Relaxed surfaces of Co2PdTe6 (P-31m)

Miller indices refer to the conventional cell with roughly a = 6.8 Å, c = 5.4 Å. A slab's termination, or an adsorbate's site, needn't be the most stable one. Unless it was free, the lattice is the bulk crystal's, which may come from another functional.

A (0001) slab (6 Co, 3 Pd and 18 Te atoms), relaxed in r2SCAN+rVV10:
27
Lattice="6.702 0 0 -3.351 5.8041 0 0 0 27.6006" pbc="T T F"
Te 4.36 0 7.095
Te 1.171 2.028 7.095
Te -2.18 3.776 7.095
Pd 0 0 8.436
Co 3.351 1.935 8.462
Co 0 3.869 8.462
Te 2.343 0 9.75
Te -1.171 2.029 9.75
Te 2.18 3.775 9.75
Te 4.354 0 12.481
Te 1.174 2.034 12.481
Te -2.177 3.77 12.481
Pd 0 0 13.8
Co 3.351 1.935 13.8
Co 0 3.869 13.8
Te 2.348 0 15.119
Te -1.174 2.034 15.119
Te 2.177 3.77 15.119
Te 4.359 0 17.851
Te 1.171 2.029 17.851
Te -2.18 3.775 17.851
Co 3.351 1.935 19.138
Co 0 3.869 19.138
Pd 0 0 19.165
Te 2.342 0 20.506
Te -1.171 2.028 20.506
Te 2.18 3.776 20.506
